Relaxed structures: BaAl2PbO6

In BaAl2PbO6, every Pb atom was replaced by Ti, Ge or Sn. Each began in the structure of BaAl2PbO6, and the atoms and the lattice relaxed within its symmetry.

BaAl2TiO6 (R-3), relaxed in HSE06 (VASP):
{"group": "R-3", "cell": {"a": 4.971, "c": 18.757}, "sites": [["Al", "6c", 0, 0, 0.1729], ["Ba", "3a", 0, 0, 0], ["O", "18f", 0.0039, 0.3283, 0.8862], ["Ti", "3b", 0, 0, 0.5]]}

BaAl2TiO6 (R-3), relaxed in PBEsol (VASP):
{"group": "R-3", "cell": {"a": 4.979, "c": 18.649}, "sites": [["Al", "6c", 0, 0, 0.1731], ["Ba", "3a", 0, 0, 0], ["O", "18f", 0.004, 0.3276, 0.8869], ["Ti", "3b", 0, 0, 0.5]]}

BaAl2GeO6 (R-3), relaxed in HSE06 (VASP):
{"group": "R-3", "cell": {"a": 4.908, "c": 18.767}, "sites": [["Al", "6c", 0, 0, 0.1727], ["Ba", "3a", 0, 0, 0], ["Ge", "3b", 0, 0, 0.5], ["O", "18f", 0.0003, 0.3385, 0.7808]]}

BaAl2GeO6 (R-3), relaxed in PBEsol (VASP):
{"group": "R-3", "cell": {"a": 4.925, "c": 18.685}, "sites": [["Al", "6c", 0, 0, 0.1729], ["Ba", "3a", 0, 0, 0], ["Ge", "3b", 0, 0, 0.5], ["O", "18f", 0.0014, 0.3389, 0.78]]}

BaAl2SnO6 (R-3), relaxed in HSE06 (VASP):
{"group": "R-3", "cell": {"a": 5.095, "c": 18.874}, "sites": [["Al", "6c", 0, 0, 0.1731], ["Ba", "3a", 0, 0, 0], ["O", "18f", 0.0047, 0.3544, 0.5535], ["Sn", "3b", 0, 0, 0.5]]}

BaAl2SnO6 (R-3), relaxed in PBEsol (VASP):
{"group": "R-3", "cell": {"a": 5.11, "c": 18.793}, "sites": [["Al", "6c", 0, 0, 0.1732], ["Ba", "3a", 0, 0, 0], ["O", "18f", 0.0053, 0.3558, 0.5543], ["Sn", "3b", 0, 0, 0.5]]}

BaAl2SnO6 (R-3), held on the lattice of BaAl2PbO6, relaxed in HSE06 (VASP):
{"group": "R-3", "cell": {"a": 5.186, "c": 18.963}, "sites": [["Al", "6c", 0, 0, 0.1735], ["Ba", "3a", 0, 0, 0], ["O", "18f", 0.0049, 0.6514, 0.5527], ["Sn", "3b", 0, 0, 0.5]]}

BaAl2SnO6 (R-3), held on the lattice of BaAl2PbO6, relaxed in PBEsol (VASP):
{"group": "R-3", "cell": {"a": 5.204, "c": 18.895}, "sites": [["Al", "6c", 0, 0, 0.1735], ["Ba", "3a", 0, 0, 0], ["O", "18f", 0.0057, 0.3551, 0.5534], ["Sn", "3b", 0, 0, 0.5]]}

BaAl2SnO6 (R-3), held on the lattice of BaAl2PbO6, relaxed in r2SCAN (VASP):
{"group": "R-3", "cell": {"a": 5.2, "c": 19.055}, "sites": [["Al", "6c", 0, 0, 0.1734], ["Ba", "3a", 0, 0, 0], ["O", "18f", 0.0047, 0.3544, 0.5525], ["Sn", "3b", 0, 0, 0.5]]}
